Relaxed structures: Y2Cu2Te

In Y2Cu2Te, every Te atom was replaced by S or Se. Each began in the structure of Y2Cu2Te, and the atoms and the lattice relaxed within its symmetry.

Y2Cu2Te (P-6m2), relaxed in OFR2 (VASP):
{"group": "P-6m2", "cell": {"a": 4.089, "c": 7.788}, "sites": [["Cu", "1c", "1/3", "2/3", 0], ["Cu", "1e", "2/3", "1/3", 0], ["Te", "1f", "2/3", "1/3", 0.5], ["Y", "2g", 0, 0, 0.2341]]}

Y2Cu2Te (P-6m2), relaxed in HSE06 (VASP):
{"group": "P-6m2", "cell": {"a": 4.137, "c": 7.866}, "sites": [["Cu", "1c", "1/3", "2/3", 0], ["Cu", "1e", "2/3", "1/3", 0], ["Te", "1f", "2/3", "1/3", 0.5], ["Y", "2g", 0, 0, 0.2373]]}

Y2Cu2S (P-6m2), relaxed in PBEsol (GPAW):
{"group": "P-6m2", "cell": {"a": 3.951, "c": 7.335}, "sites": [["Cu", "1c", "1/3", "2/3", 0], ["Cu", "1e", "2/3", "1/3", 0], ["S", "1f", "2/3", "1/3", 0.5], ["Y", "2g", 0, 0, 0.257]]}

Y2Cu2S (P-6m2), relaxed in OFR2 (VASP):
{"group": "P-6m2", "cell": {"a": 3.952, "c": 7.387}, "sites": [["Cu", "1c", "1/3", "2/3", 0], ["Cu", "1e", "2/3", "1/3", 0], ["S", "1f", "2/3", "1/3", 0.5], ["Y", "2g", 0, 0, 0.2555]]}

Y2Cu2S (P-6m2), relaxed in HSE06 (VASP):
{"group": "P-6m2", "cell": {"a": 3.98, "c": 7.514}, "sites": [["Cu", "1c", "1/3", "2/3", 0], ["Cu", "1e", "2/3", "1/3", 0], ["S", "1f", "2/3", "1/3", 0.5], ["Y", "2g", 0, 0, 0.2585]]}

Y2Cu2Se (P-6m2), relaxed in OFR2 (VASP):
{"group": "P-6m2", "cell": {"a": 4.002, "c": 7.521}, "sites": [["Cu", "1c", "1/3", "2/3", 0], ["Cu", "1e", "2/3", "1/3", 0], ["Se", "1f", "2/3", "1/3", 0.5], ["Y", "2g", 0, 0, 0.2474]]}

Y2Cu2Se (P-6m2), relaxed in HSE06 (VASP):
{"group": "P-6m2", "cell": {"a": 4.036, "c": 7.662}, "sites": [["Cu", "1c", "1/3", "2/3", 0], ["Cu", "1e", "2/3", "1/3", 0], ["Se", "1f", "2/3", "1/3", 0.5], ["Y", "2g", 0, 0, 0.2509]]}

Y2Cu2Se (P-6m2), held on the lattice of Y2Cu2Te, relaxed in r2SCAN (VASP):
{"group": "P-6m2", "cell": {"a": 4.123, "c": 7.874}, "sites": [["Cu", "1c", "1/3", "2/3", 0], ["Cu", "1e", "2/3", "1/3", 0], ["Se", "1f", "2/3", "1/3", 0.5], ["Y", "2g", 0, 0, 0.2446]]}

Y2Cu2Se (P-6m2), held on the lattice of Y2Cu2Te, relaxed in PBEsol (GPAW):
{"group": "P-6m2", "cell": {"a": 4.09, "c": 7.725}, "sites": [["Cu", "1c", "1/3", "2/3", 0], ["Cu", "1e", "2/3", "1/3", 0], ["Se", "1f", "2/3", "1/3", 0.5], ["Y", "2g", 0, 0, 0.2457]]}

Y2Cu2Se (P-6m2), held on the lattice of Y2Cu2Te, relaxed in OFR2 (VASP):
{"group": "P-6m2", "cell": {"a": 4.089, "c": 7.789}, "sites": [["Cu", "1c", "1/3", "2/3", 0], ["Cu", "1e", "2/3", "1/3", 0], ["Se", "1f", "2/3", "1/3", 0.5], ["Y", "2g", 0, 0, 0.2448]]}

Y2Cu2Se (P-6m2), held on the lattice of Y2Cu2Te, relaxed in HSE06 (VASP):
{"group": "P-6m2", "cell": {"a": 4.137, "c": 7.867}, "sites": [["Cu", "1c", "1/3", "2/3", 0], ["Cu", "1e", "2/3", "1/3", 0], ["Se", "1f", "2/3", "1/3", 0.5], ["Y", "2g", 0, 0, 0.2488]]}
